Relaxed surfaces of TaZr3N4 (Pm-3m)

Miller indices refer to the conventional cell with roughly a = 4.5 Å. A slab's termination, or an adsorbate's site, needn't be the most stable one. Unless it was free, the lattice is the bulk crystal's, which may come from another functional.

A (100) slab (12 N, 3 Ta and 9 Zr atoms), relaxed in PBEsol with the first 8 atoms held:
24
Lattice="4.5035 0 0 0 4.5035 0 0 0 26.2587" pbc="T T F"
Ta 0 0 12.003
N 2.252 0 12.003
N 0 2.252 12.003
Zr 2.252 2.252 12.003
N 0 0 14.255
Zr 2.252 0 14.255
Zr 0 2.252 14.255
N 2.252 2.252 14.255
N 2.252 0 7.41
N 0 2.252 7.41
Zr 2.252 2.252 7.574
Ta 0 0 7.711
N 2.252 2.252 9.728
N 0 0 9.789
Zr 2.252 0 9.759
Zr 0 2.252 9.759
Ta 0 0 16.489
N 2.252 0 16.515
N 0 2.252 16.515
Zr 2.252 2.252 16.502
Zr 2.252 0 18.652
Zr 0 2.252 18.652
N 0 0 18.782
N 2.252 2.252 18.85

A (310) slab (32 N, 8 Ta and 24 Zr atoms), relaxed in PBEsol with the first 24 atoms held:
64
Lattice="4.5035 0 0 0 14.2413 0 0 0 25.681" pbc="T T F"
Zr 0 4.272 11.06
N 2.252 4.272 11.06
Ta 0 11.393 11.06
N 2.252 11.393 11.06
N 0 2.136 11.772
Zr 2.252 2.136 11.772
N 0 9.257 11.772
Zr 2.252 9.257 11.772
Zr 0 0 12.484
N 2.252 0 12.484
Ta 0 7.121 12.484
N 2.252 7.121 12.484
N 0 4.984 13.197
Zr 2.252 4.984 13.197
N 0 12.105 13.197
Zr 2.252 12.105 13.197
Ta 0 2.848 13.909
N 2.252 2.848 13.909
Zr 0 9.969 13.909
N 2.252 9.969 13.909
N 0 0.712 14.621
Zr 2.252 0.712 14.621
N 0 7.833 14.621
Zr 2.252 7.833 14.621
N 0 7.576 7.518
N 0 0.69 7.573
Zr 2.252 7.618 7.616
Zr 2.252 0.621 7.654
N 2.252 12.845 8.133
N 2.252 5.664 8.152
Zr 0 12.845 8.368
Ta 0 5.705 8.501
N 0 3.574 8.834
N 0 10.712 8.874
Zr 2.252 3.655 9.009
Zr 2.252 10.797 9.014
Ta 0 1.606 9.514
N 2.252 8.576 9.544
N 2.252 1.445 9.601
Zr 0 8.666 9.557
Zr 2.252 6.439 10.386
N 0 6.475 10.417
N 0 13.589 10.359
Zr 2.252 13.55 10.388
Zr 0 5.696 15.312
N 2.252 5.674 15.333
Ta 0 12.774 15.326
N 2.252 12.787 15.34
N 0 3.518 16.069
Zr 2.252 3.454 16.131
N 0 10.629 16.109
Zr 2.252 10.603 16.13
Ta 0 8.403 16.611
Zr 0 1.301 16.679
N 2.252 1.384 16.8
N 2.252 8.548 16.786
Zr 2.252 6.446 17.373
Zr 2.252 13.502 17.351
N 0 13.504 17.534
N 0 6.535 17.603
Ta 0 4.515 17.864
N 2.252 4.41 18.12
Zr 0 11.49 18.057
N 2.252 11.486 18.187

A (110) slab (16 N, 4 Ta and 12 Zr atoms), relaxed in PBEsol:
32
Lattice="4.5035 0 0 0 6.3689 0 0 0 27.7378" pbc="T T F"
N 0 4.657 7.59
Zr 2.252 4.716 7.71
N 2.252 6.339 9.02
N 2.252 3.208 9.073
Zr 0 6.343 9.116
Ta 0 3.328 9.233
Zr 2.252 1.592 10.565
N 0 1.579 10.711
N 0 4.832 10.694
Zr 2.252 4.784 10.757
N 2.252 0.054 12.269
Zr 0 3.185 12.277
N 2.252 3.164 12.282
Ta 0 6.345 12.27
N 0 1.576 13.831
Zr 2.252 1.62 13.867
N 0 4.76 13.907
Zr 2.252 4.805 13.871
Zr 0 0.001 15.461
Ta 0 3.16 15.468
N 2.252 3.239 15.468
N 2.252 6.348 15.456
N 0 1.648 17.044
Zr 2.252 1.599 16.981
N 0 4.764 17.026
Zr 2.252 4.776 17.173
Ta 0 0.143 18.504
Zr 0 3.159 18.621
N 2.252 0.023 18.665
N 2.252 3.154 18.718
Zr 2.252 1.532 20.028
N 0 1.472 20.148
